Relaxed structures from a DFT study of the gas-phase reaction RuO4 + SiH3NHSiH3 → RuO3(N(SiH3)2)(OH); second reactant: a molecular model of an imide bridge, surface modeled: silicon nitride

They can include metastable forms and fragments. Learned potentials proposed many of the starting structures.

A free molecule (7 H, 1 N, 4 O, 1 Ru and 2 Si atoms, singlet), relaxed in ωB97X-D3(BJ):
15
pbc="F F F"
Ru -0.55 -1.152 0.801
O -2.048 -1.474 1.977
H -1.811 -1.177 2.872
O 0.031 -0.211 2.082
O 0.37 -2.515 0.716
O -1.755 -1.252 -0.364
Si 1.484 1.281 0.332
H 2.519 0.542 1.091
H 2.112 1.968 -0.822
H 0.821 2.286 1.196
N 0.307 0.165 -0.37
Si -0.27 0.336 -2.032
H -0.286 -0.98 -2.712
H -1.619 0.949 -2.062
H 0.697 1.235 -2.705

A free molecule (7 H, 1 N, 4 O, 1 Ru and 2 Si atoms, singlet), relaxed in ωB97X-V:
15
pbc="F F F"
Ru -0.54 -1.128 0.78
O -2.037 -1.417 1.946
H -1.782 -1.111 2.832
O 0.045 -0.208 2.077
O 0.379 -2.492 0.691
O -1.753 -1.25 -0.377
Si 1.484 1.267 0.364
H 2.523 0.489 1.079
H 2.104 1.993 -0.774
H 0.839 2.246 1.272
N 0.291 0.192 -0.37
Si -0.289 0.314 -2.034
H -0.246 -1.011 -2.696
H -1.662 0.873 -2.073
H 0.644 1.245 -2.716
